Relaxed crystal structures

InTaS2 (P63/mmc), relaxed in rev-vdW-DF2:
{"group": "P6_3/mmc", "cell": {"a": 3.331, "c": 16.767}, "sites": [["In", "2a", 0, 0, 0], ["Ta", "2b", 0, 0, 0.25], ["S", "4f", "1/3", "2/3", 0.1564]]}

KSnS2 (P63/mmc), relaxed in rev-vdW-DF2:
{"group": "P6_3/mmc", "cell": {"a": 3.948, "c": 15.024}, "sites": [["Sn", "2a", 0, 0, 0], ["K", "2b", 0, 0, 0.25], ["S", "4f", "1/3", "2/3", 0.1025]]}

TlMoS2 (P63/mmc), relaxed in rev-vdW-DF2:
{"group": "P6_3/mmc", "cell": {"a": 3.213, "c": 18.303}, "sites": [["Tl", "2a", 0, 0, 0], ["Mo", "2b", 0, 0, 0.25], ["S", "4f", "1/3", "2/3", 0.1643]]}

HgTaS2 (P63/mmc), relaxed in rev-vdW-DF2:
{"group": "P6_3/mmc", "cell": {"a": 3.314, "c": 18.341}, "sites": [["Hg", "2a", 0, 0, 0], ["Ta", "2b", 0, 0, 0.25], ["S", "4f", "1/3", "2/3", 0.1646]]}

CdTaS2 (P63/mmc), relaxed in rev-vdW-DF2:
{"group": "P6_3/mmc", "cell": {"a": 3.29, "c": 17.561}, "sites": [["Cd", "2a", 0, 0, 0], ["Ta", "2b", 0, 0, 0.25], ["S", "4f", "1/3", "2/3", 0.1603]]}

HgNbS2 (P63/mmc), relaxed in rev-vdW-DF2:
{"group": "P6_3/mmc", "cell": {"a": 3.318, "c": 18.161}, "sites": [["Hg", "2a", 0, 0, 0], ["Nb", "2b", 0, 0, 0.25], ["S", "4f", "1/3", "2/3", 0.1636]]}

LiHfS2 (P63/mmc), relaxed in rev-vdW-DF2:
{"group": "P6_3/mmc", "cell": {"a": 3.495, "c": 12.863}, "sites": [["Li", "2a", 0, 0, 0], ["Hf", "2b", 0, 0, 0.25], ["S", "4f", "1/3", "2/3", 0.125]]}

InHfS2 (P63/mmc), relaxed in rev-vdW-DF2:
{"group": "P6_3/mmc", "cell": {"a": 3.516, "c": 16.281}, "sites": [["In", "2a", 0, 0, 0], ["Hf", "2b", 0, 0, 0.25], ["S", "4f", "1/3", "2/3", 0.1531]]}

BiTaS2 (P63/mmc), relaxed in rev-vdW-DF2:
{"group": "P6_3/mmc", "cell": {"a": 3.339, "c": 17.475}, "sites": [["Bi", "2a", 0, 0, 0], ["Ta", "2b", 0, 0, 0.25], ["S", "4f", "1/3", "2/3", 0.1606]]}

NaHfS2 (P63/mmc), relaxed in rev-vdW-DF2:
{"group": "P6_3/mmc", "cell": {"a": 3.555, "c": 14.111}, "sites": [["Na", "2a", 0, 0, 0], ["Hf", "2b", 0, 0, 0.25], ["S", "4f", "1/3", "2/3", 0.138]]}

HfS (P63/mmc), relaxed in rev-vdW-DF2:
{"group": "P6_3/mmc", "cell": {"a": 3.388, "c": 13.797}, "sites": [["S", "2a", 0, 0, 0], ["S", "2b", 0, 0, 0.25], ["Hf", "4f", "1/3", "2/3", 0.1274]]}
